Relaxed structures: Pmn21 Cu2ZnSiS4(010) on P-3m1 Hf2N2S(0001)

1 cell of Cu2ZnSiS4(010) on 4 of Hf2N2S(0001), with [001] along [1-100]; the film is strained by +1.4% and −1.9% in the plane and +0.5% along its normal. The learned potential PET-MAD placed the film on the substrate, for up to three pairs of terminations. DFT then relaxed up to 6 Å on each side of the interface, with the rest of the substrate held and the rest of the film rigid, and the same atoms of each slab alone.

The interface (12 Cu, 32 Hf, 32 N, 40 S, 6 Si and 6 Zn atoms), relaxed in r2SCAN+rVV10:
128
Lattice="0 6.1848 0 -7.1416 0 0 0 0 57.6" pbc="T T F"
N -3.571 2.063 7.156
N -0.001 2.063 7.156
N -5.357 5.155 7.156
N -1.786 5.155 7.156
Hf -5.357 1.032 7.689
Hf -1.786 1.032 7.689
Hf -3.571 4.124 7.689
Hf -0.001 4.124 7.689
S -7.14 0.003 9.583
S -3.57 0.003 9.583
S -5.355 3.095 9.583
S -1.784 3.095 9.583
Hf -3.572 2.062 11.468
Hf -0.001 2.062 11.468
Hf -5.357 5.154 11.468
Hf -1.787 5.154 11.468
N -5.356 1.031 11.918
N -1.785 1.031 11.918
N -3.571 4.123 11.918
N 0 4.123 11.918
N -3.571 2.062 13.638
N 0 2.062 13.638
N -5.356 5.154 13.638
N -1.785 5.154 13.638
Hf -5.356 1.031 14.083
Hf -1.785 1.031 14.083
Hf -3.571 4.123 14.083
Hf 0 4.123 14.083
S -3.571 0 15.975
S 0 0 15.975
S -5.356 3.092 15.975
S -1.785 3.092 15.975
Hf -3.571 2.062 17.867
Hf 0 2.062 17.867
Hf -5.356 5.154 17.867
Hf -1.785 5.154 17.867
N -5.356 1.031 18.312
N -1.785 1.031 18.312
N -3.571 4.123 18.312
N 0 4.123 18.312
N -3.571 2.062 20.032
N 0 2.062 20.032
N -5.356 5.154 20.032
N -1.785 5.154 20.032
Hf -5.356 1.031 20.477
Hf -1.785 1.031 20.477
Hf -3.571 4.123 20.477
Hf 0 4.123 20.477
S -3.571 0 22.369
S 0 0 22.369
S -5.356 3.092 22.369
S -1.785 3.092 22.369
Hf -3.571 2.062 24.261
Hf 0 2.062 24.261
Hf -5.356 5.154 24.261
Hf -1.785 5.154 24.261
N -5.356 1.031 24.706
N -1.785 1.031 24.706
N -3.571 4.123 24.706
N 0 4.123 24.706
N -3.572 2.063 26.424
N 0 2.063 26.424
N -5.357 5.152 26.425
N -1.786 5.152 26.424
Hf -5.356 1.032 26.863
Hf -1.786 1.033 26.863
Hf -3.571 4.122 26.871
Hf -0.001 4.122 26.871
S -3.571 0.003 28.744
S -0.002 0.003 28.744
S -5.357 3.087 28.786
S -1.786 3.08 28.784
Hf -5.357 5.172 30.573
Hf -1.786 5.177 30.575
Hf -3.575 2.017 30.739
Hf 0 2.017 30.739
N -5.359 0.975 31.093
N -1.788 0.989 31.122
N -3.566 4.175 31.161
N -0.007 4.175 31.162
Cu -3.535 4.415 33.112
Cu -0.077 4.415 33.112
S -7.095 2.07 33.44
S -3.631 2.069 33.441
S -5.37 5.288 34.216
Si -5.363 1.244 34.35
Zn -1.792 1.201 34.527
S -1.799 5.077 34.46
Zn -5.366 4.295 36.326
S -5.364 1.95 36.365
Si -1.794 4.321 36.484
S -1.791 2.182 36.616
Cu -7.129 1.135 37.538
Cu -3.597 1.134 37.531
S -3.508 5.062 37.544
S -0.081 5.063 37.546
S -7.063 1.988 39.66
S -3.655 1.984 39.655
Cu -3.561 4.256 39.706
Cu -0.039 4.261 39.713
Si -5.359 1.24 40.724
S -5.365 5.281 40.67
Zn -1.794 1.245 40.86
S -1.801 5.078 40.913
S -5.374 1.985 42.727
Zn -5.365 4.337 42.786
Si -1.789 4.335 42.916
S -1.796 2.191 42.974
Cu -7.133 1.167 43.937
Cu -3.613 1.166 43.926
S -3.492 5.079 43.982
S -0.086 5.079 43.985
S -7.088 1.993 46.064
S -3.645 1.994 46.061
Cu -3.537 4.263 46.128
Cu -0.041 4.261 46.131
Si -5.364 1.245 47.094
S -5.362 5.286 47.059
Zn -1.796 1.236 47.305
S -1.792 5.07 47.348
S -5.369 2.026 49.082
Zn -5.363 4.42 49.222
S -1.799 2.203 49.45
Si -1.794 4.369 49.389
Cu -3.583 0.914 49.789
Cu -0.016 0.912 49.784
S -3.5 5.027 50.481
S -0.088 5.025 50.482

The strained slab of Pmn21 Cu2ZnSiS4(010) alone (12 Cu, 24 S, 6 Si and 6 Zn atoms), relaxed in r2SCAN+rVV10:
48
Lattice="0 6.1848 0 -7.1416 0 0 0 0 30.72" pbc="T T F"
S -7.078 1.93 6.703
S -3.653 1.93 6.704
Cu -3.588 4.021 7.36
Cu -0.004 4.021 7.358
S -5.367 5.288 7.734
Si -5.366 1.278 7.793
Zn -1.795 1.304 7.955
S -1.796 5.108 8.081
S -5.365 1.959 9.836
Zn -5.367 4.305 9.873
S -1.793 2.186 10.109
Si -1.795 4.332 10.081
Cu -3.607 1.157 11.048
Cu -7.121 1.159 11.055
S -3.52 5.075 11.111
S -0.07 5.076 11.114
S -7.064 1.982 13.2
S -3.656 1.978 13.194
Cu -3.561 4.25 13.246
Cu -0.04 4.256 13.252
S -5.366 5.275 14.209
Si -5.359 1.234 14.264
Zn -1.795 1.24 14.399
S -1.802 5.072 14.453
S -5.375 1.979 16.266
Zn -5.366 4.331 16.325
S -1.797 2.185 16.513
Si -1.79 4.33 16.455
Cu -7.134 1.161 17.476
Cu -3.614 1.161 17.465
S -3.493 5.073 17.521
S -0.087 5.073 17.524
S -7.089 1.987 19.603
S -3.646 1.988 19.6
Cu -3.538 4.258 19.667
Cu -0.042 4.255 19.67
Si -5.365 1.239 20.633
S -5.363 5.28 20.598
Zn -1.797 1.23 20.844
S -1.793 5.064 20.887
S -5.37 2.02 22.621
Zn -5.364 4.415 22.761
Si -1.795 4.363 22.928
S -1.8 2.197 22.989
Cu -3.584 0.909 23.328
Cu -0.017 0.906 23.323
S -3.501 5.021 24.02
S -0.089 5.019 24.021
